Relaxed structures from a DFT study of Al on Hf's site in a stack of monoclinic HfO2(010) between Mo(110) electrodes with 5.6 more O per nm²

They can include metastable forms and reference structures, such as a clean host or a free molecule. Learned potentials proposed many of the starting structures, and made any amorphous part.

A periodic cell (AlHf55Mo75O124), relaxed in r2SCAN:
255
Lattice="10.59 0 0 -1.6816 10.0883 0 -0.1836 -0.7258 30.254" pbc="T T T"
Mo 7.869 5.64 0.011
Mo 7.569 0.497 0.101
Mo 4.98 2.483 0.051
Mo 7.636 3.086 0.091
Mo -0.205 3.837 0.118
Mo -0.059 6.452 0.073
Mo 8.129 8.342 0.053
Mo 0.204 9.112 0.116
Mo 3.75 3.436 2.138
Mo 3.996 6.124 2.123
Mo 4.23 8.788 2.118
Mo 6.99 9.497 2.149
Mo 0.777 0.043 2.16
Mo 3.486 0.721 2.174
Mo 6.178 1.389 2.153
Mo 8.969 2.094 2.239
Mo 1.029 2.717 2.177
Mo 6.448 4.104 2.244
Mo 1.295 5.447 2.221
Mo 6.667 6.785 2.208
Mo -1.176 7.422 2.222
Mo 1.532 8.101 2.213
Mo 9.138 4.774 2.251
Mo 7.424 0.41 4.377
Mo 10.114 1.075 4.404
Mo 2.253 1.753 4.386
Mo 4.952 2.417 4.387
Mo 7.666 3.096 4.397
Mo -0.193 3.772 4.433
Mo 2.52 4.46 4.39
Mo 5.194 5.108 4.402
Mo 7.937 5.79 4.423
Mo 0.056 6.448 4.444
Mo 2.774 7.141 4.398
Mo 5.481 7.801 4.387
Mo 8.197 8.476 4.428
Mo 0.304 9.138 4.425
Mo 3.032 9.816 4.375
Mo 6.444 4.128 6.528
Mo 3.49 0.731 6.61
Mo 6.207 1.395 6.568
Mo 8.928 2.077 6.617
Mo 1.06 2.765 6.556
Mo 9.169 4.766 6.63
Mo 6.675 6.784 6.638
Mo 1.526 8.145 6.632
Mo 4.253 8.797 6.591
Mo 6.968 9.466 6.616
Mo 0.778 0.035 6.651
Mo 3.724 3.439 6.652
Mo 1.285 5.47 6.672
Mo 3.975 6.132 6.674
Mo -1.203 7.422 6.692
Mo 5.123 2.513 8.629
Mo 3.03 9.775 8.641
Mo 10.224 1.307 8.721
Mo 7.457 0.38 8.814
Mo 7.54 2.988 8.786
Mo 7.833 5.617 8.75
Mo 5.46 7.813 8.842
Mo 0.197 9.16 8.764
Mo 2.18 1.711 8.852
Mo -0.195 3.904 8.856
Mo 2.42 4.286 8.853
Mo 5.264 5.045 8.903
Mo 0.09 6.523 8.91
Mo 2.714 7.253 8.884
Mo 7.985 8.488 8.923
O 9.359 0.117 10.03
O 4.475 1.223 10.02
O 3.561 5.454 10.076
O 9.444 5.4 10.173
O -1.031 8.062 10.337
O 4.067 7.899 10.541
O -0.388 2.618 10.564
O 2.418 2.886 10.59
O 1.359 7.119 10.65
O 6.79 7.912 10.562
O 2.058 0.175 10.654
O 6.548 5.33 10.686
O 7.386 2.939 10.795
O 7.011 0.319 10.88
Hf 8.642 1.483 11.541
Hf 8.12 6.545 11.462
Hf 3.496 1.353 11.719
Hf 2.92 6.446 11.748
Hf 0.251 8.602 11.936
Hf 0.913 3.462 11.973
Hf 5.464 8.737 11.984
Al 6.684 4.01 12.071
O 2.64 4.67 12.606
O 1.991 9.631 12.568
O 8.815 -0.241 12.726
O 8.108 4.885 12.699
O -1.166 7.354 12.941
O 4.787 2.211 13.036
O 2.147 2.234 13.102
O -0.467 2.261 13.056
O 6.786 7.326 13.082
O 4.147 7.354 13.093
O 7.477 2.463 13.167
O 1.504 7.295 13.195
O 5.451 4.703 13.281
O 1 -0.318 13.404
O 0.108 4.749 13.355
O 6.251 -0.293 13.524
Hf 3.71 3.675 14.067
Hf 8.974 3.7 14.137
Hf 8.153 8.737 14.075
Hf 2.891 8.73 14.21
Hf 6.259 1.472 14.537
Hf 5.52 6.412 14.522
Hf 0.945 1.37 14.606
Hf 0.165 6.436 14.569
O 4.496 0.384 15.231
O 3.759 5.402 15.169
O 9.839 0.338 15.252
O 9.048 5.406 15.266
O 2.421 2.792 15.576
O 6.896 7.844 15.591
O -0.235 2.807 15.686
O 5.056 2.835 15.673
O 7.722 2.82 15.65
O -1.041 7.846 15.656
O 1.605 7.85 15.666
O 4.261 7.82 15.681
O 1.109 5.386 16.018
O 6.39 5.387 16.03
O 1.883 0.363 16.089
O 7.169 0.391 16.068
Hf 3.632 1.436 16.725
Hf 8.922 1.421 16.724
Hf 2.841 6.44 16.704
Hf 8.11 6.474 16.717
Hf 1.066 3.666 17.144
Hf 5.523 8.729 17.136
Hf 6.363 3.667 17.156
Hf 0.23 8.702 17.158
O 3.643 -0.315 17.825
O 8.938 -0.321 17.815
O 2.827 4.705 17.789
O 8.094 4.733 17.825
O -0.365 2.283 18.198
O 4.932 2.285 18.194
O -1.198 7.334 18.189
O 4.093 7.33 18.194
O 2.277 2.291 18.275
O 7.578 2.284 18.284
O 1.457 7.311 18.28
O 6.74 7.329 18.263
O 0.168 4.726 18.638
O 1.008 -0.329 18.67
O 6.299 -0.332 18.662
O 5.454 4.729 18.651
Hf 3.717 3.683 19.312
Hf 9.007 3.683 19.303
Hf 2.869 8.717 19.302
Hf 8.165 8.724 19.306
Hf 0.998 1.411 19.744
Hf 6.299 1.409 19.747
Hf 0.168 6.456 19.749
Hf 5.452 6.471 19.736
O 4.555 0.363 20.416
O 9.846 0.371 20.406
O 3.704 5.423 20.398
O 9.01 5.422 20.397
O 2.436 2.802 20.793
O 7.726 2.813 20.78
O 1.588 7.861 20.791
O 6.879 7.865 20.78
O -0.216 2.811 20.862
O 5.078 2.807 20.858
O 4.234 7.847 20.887
O -1.058 7.852 20.867
O 7.206 0.372 21.249
O 1.073 5.41 21.243
O 6.357 5.425 21.233
O 1.906 0.375 21.26
Hf 3.651 1.412 21.901
Hf 8.948 1.432 21.899
Hf 2.806 6.473 21.913
Hf 8.097 6.478 21.89
Hf 1.076 3.657 22.331
Hf 6.362 3.685 22.316
Hf 0.232 8.716 22.338
Hf 5.511 8.722 22.346
O 3.645 -0.307 23.04
O 8.942 -0.301 23.018
O 2.815 4.726 22.994
O 8.103 4.737 22.966
O -0.345 2.27 23.378
O 4.931 2.285 23.368
O 7.582 2.293 23.42
O -1.207 7.348 23.384
O 1.44 7.329 23.431
O 4.075 7.344 23.428
O 6.729 7.333 23.435
O 2.293 2.284 23.482
O 6.27 -0.307 23.825
O 0.17 4.725 23.808
O 5.453 4.725 23.827
O 1.036 -0.316 23.862
Hf 3.707 3.679 24.479
Hf 9.009 3.694 24.452
Hf 2.877 8.762 24.53
Hf 8.19 8.752 24.471
Hf 6.278 1.447 24.907
Hf 0.172 6.437 24.905
Hf 5.461 6.45 24.932
Hf 1.038 1.397 24.989
O 3.736 5.363 25.633
O 9.014 5.425 25.57
O 9.959 0.317 25.693
O 4.615 0.363 25.732
O 7.689 2.872 25.89
O 1.605 7.804 25.92
O 6.937 7.869 25.911
O -0.26 2.812 25.986
O 5.086 2.824 26.011
O 2.386 2.877 25.998
O -1.014 7.851 26.089
O 4.26 7.775 26.185
O 7.302 0.339 26.267
O 1.037 5.41 26.436
O 6.406 5.476 26.416
O 2.094 0.364 26.479
Hf 8.887 1.518 27.038
Hf 2.791 6.369 27.124
Hf 8.164 6.502 27.12
Hf 3.691 1.668 27.152
Hf 0.306 8.653 27.431
Hf 5.691 8.759 27.374
Hf 6.425 3.74 27.512
Hf 0.885 3.613 27.578
O 8.085 4.834 28.23
O 7.4 2.189 28.324
O 8.708 -0.091 28.395
O -0.449 2.234 28.491
O 2.177 2.347 28.522
O 4.733 3.057 28.505
O 2.148 4.945 28.539
O 6.809 7.383 28.486
O 1.975 7.804 28.45
O -0.887 7.211 28.658
O 3.95 0.48 28.841
O 4.22 6.068 28.832
O 1.111 -0.274 28.933
O 4.504 8.792 29.035
Mo 9.928 0.385 30.081
Mo 2.135 1.004 30.209
Mo 2.187 3.667 30.235
Mo 5.017 4.46 30.173
Mo 2.491 6.342 30.173
Mo 5.396 7.07 30.179
Mo 2.676 9 30.193
